Relaxed point defects in ThSnS4 (I41/a)

Each is one defect in a periodic cell, named by the atoms that it adds and removes. Nearby atoms may have rearranged, and its site needn't be the most stable one. Unless it was free, the lattice is the bulk crystal's, which may come from another functional.

Ga in place of one Sn atom (GaS40Sn9Th10, charge +1), loosely relaxed in r2SCAN+rVV10:
60
Lattice="9.6319 3.2106 -6.9852 -3.2106 9.6319 -6.9852 9.6319 3.2106 6.9852" pbc="T T T"
S 8.466 9.825 -10.001
S 10.834 12.652 -10.003
Sn 9.64 8.075 -8.768
Th 6.356 11.135 -8.626
S 7.951 6.898 -7.494
S 4.844 9.127 -7.468
S 11.331 9.266 -7.507
S 7.765 13.201 -7.397
S 11.279 6.051 -6.584
S 4.916 5.972 -6.511
S 7.955 10.013 -6.479
S 1.512 10.087 -6.498
S 11.2 12.49 -6.537
S 7.998 3.737 -6.448
Ga 9.504 5.115 -5.482
Th 12.838 8 -5.359
Sn 3.21 4.785 -5.27
Th 0.02 8.065 -5.254
Th 6.419 8.004 -5.22
Sn 9.59 11.218 -5.168
Sn 3.178 11.263 -5.19
Th 12.912 14.528 -5.233
S 8.545 6.606 -4.051
S 4.384 3.103 -3.974
S 2.07 6.537 -4.048
S 10.853 9.529 -3.977
S 4.411 9.578 -3.959
S 14.965 12.992 -4
S 10.878 3.912 -3.939
S 8.43 12.941 -3.933
S 1.186 3.185 -3.076
S 11.627 5.687 -3.078
S 11.678 12.94 -3.053
S 7.662 3.09 -3.007
S 5.278 6.46 -3.039
S 13.876 9.35 -2.96
S 7.6 9.536 -2.973
Sn 6.463 4.774 -1.779
Th 3.29 8.004 -1.796
Th 9.609 7.961 -1.79
Sn 12.778 11.188 -1.802
Th 3.179 1.622 -1.729
Th 16.092 8.037 -1.726
Sn 6.438 11.259 -1.723
Sn 13.035 4.414 -1.337
S 4.75 3.649 -0.503
S 8.076 5.999 -0.472
S 14.581 6.016 -0.459
S 4.726 10.091 -0.473
S 11.051 10.08 -0.508
S 8.069 12.44 -0.385
S 11.236 6.782 0.352
S 8.092 2.762 0.508
S 4.661 6.92 0.523
S 8.202 9.16 0.473
Sn 6.453 8.045 1.712
Th 9.602 4.838 1.767
S 5.223 3.345 3.03
S 7.562 6.366 3.034
S 8.462 3.305 3.98

Ga in place of one Sn atom (GaS40Sn9Th10, charge +3, atomic moments summing to 1.3 μB), loosely relaxed in r2SCAN+rVV10:
60
Lattice="9.6319 3.2106 -6.9852 -3.2106 9.6319 -6.9852 9.6319 3.2106 6.9852" pbc="T T T"
S 8.429 9.784 -10.018
S 10.806 12.597 -10.004
Sn 9.65 8.06 -8.809
Th 6.3 11.021 -8.576
Sn 9.865 13.912 -8.237
S 7.997 6.858 -7.468
S 11.291 9.271 -7.496
S 4.78 9.05 -7.405
S 7.72 13.161 -7.447
S -1.574 9.252 -7.324
S 11.335 6.082 -6.598
S 8.036 3.747 -6.486
S 4.964 5.913 -6.507
S 7.959 9.973 -6.479
S 1.458 10.078 -6.485
S 11.213 12.445 -6.503
Ga 9.404 5.338 -5.631
Th 12.889 8.099 -5.392
Sn 3.22 4.734 -5.285
Th 0.066 7.979 -5.25
Th 6.38 8.021 -5.173
Sn 3.131 11.25 -5.187
Th 12.921 14.529 -5.211
Sn 9.55 11.196 -5.141
S 10.826 4.097 -4.006
S 2.091 6.477 -4.035
S 8.562 6.704 -4.046
S 14.921 12.935 -3.967
S 8.458 12.983 -3.951
S 4.445 3.136 -3.936
S 14.734 6.48 -3.916
S 4.382 9.59 -3.936
S 10.902 9.602 -3.932
S 1.193 3.165 -3.099
S 7.822 3.171 -3.067
S 11.662 5.661 -3.049
S 5.311 6.458 -3.027
S 13.892 9.351 -2.971
S 7.602 9.62 -2.989
S 11.727 13.024 -3.014
Sn 12.759 11.179 -1.862
Sn 6.514 4.76 -1.784
Th 3.303 7.986 -1.812
Th 9.571 8.035 -1.771
Th 16.073 8 -1.76
Th 3.201 1.638 -1.745
Sn 6.42 11.291 -1.698
S 4.792 3.653 -0.496
S 8.123 5.998 -0.482
S 4.687 10.133 -0.465
S 11.108 10.061 -0.48
S 14.532 6.006 -0.43
S 11.225 6.772 0.325
S 8.036 2.741 0.489
S 4.73 6.939 0.47
S 8.139 9.192 0.455
Th 9.593 4.808 1.748
Sn 6.467 8.037 1.754
S 7.553 6.321 3.03
S 8.437 3.286 3.949

Ga in place of one Sn atom (GaS40Sn9Th10, charge +2, atomic moments summing to 0.7 μB), loosely relaxed in r2SCAN+rVV10:
60
Lattice="9.6319 3.2106 -6.9852 -3.2106 9.6319 -6.9852 9.6319 3.2106 6.9852" pbc="T T T"
S 8.443 9.792 -10.008
S 10.796 12.606 -10.008
Sn 9.674 8.072 -8.804
Th 6.315 11.037 -8.582
Sn 9.843 13.931 -8.246
S 8.027 6.855 -7.465
S 11.308 9.297 -7.509
S 7.699 13.181 -7.452
S 4.81 9.07 -7.434
S -1.55 9.239 -7.34
S 11.35 6.08 -6.591
S 8.026 3.728 -6.478
S 4.956 5.936 -6.497
S 7.949 9.985 -6.47
S 1.481 10.075 -6.486
S 11.188 12.472 -6.504
Ga 9.371 5.378 -5.703
Th 12.864 8.084 -5.4
Sn 3.228 4.743 -5.29
Th 0.061 7.992 -5.27
Th 6.375 8.018 -5.184
Sn 3.134 11.267 -5.188
Th 12.932 14.541 -5.241
Sn 9.548 11.203 -5.14
S 10.805 4.09 -4.016
S 2.086 6.487 -4.047
S 8.544 6.686 -4.045
S 14.947 12.964 -3.986
S 4.438 3.121 -3.95
S 14.746 6.504 -3.922
S 4.384 9.598 -3.946
S 10.882 9.585 -3.949
S 8.445 12.982 -3.949
S 1.199 3.169 -3.097
S 7.816 3.17 -3.066
S 11.651 5.655 -3.067
S 5.293 6.463 -3.024
S 13.885 9.352 -2.97
S 7.59 9.608 -2.977
S 11.728 13.013 -3.026
Sn 6.505 4.763 -1.795
Th 3.296 8.007 -1.814
Th 9.57 8.031 -1.772
Sn 12.766 11.183 -1.845
Th 3.198 1.627 -1.73
Th 16.07 8.009 -1.724
Sn 6.418 11.304 -1.692
S 4.79 3.652 -0.504
S 8.092 6.012 -0.478
S 14.565 5.985 -0.465
S 4.722 10.094 -0.465
S 11.091 10.062 -0.499
S 11.245 6.759 0.319
S 8.046 2.755 0.493
S 4.694 6.943 0.486
S 8.175 9.162 0.477
Th 9.589 4.825 1.749
Sn 6.457 8.033 1.74
S 7.546 6.331 3.04
S 8.433 3.299 3.956
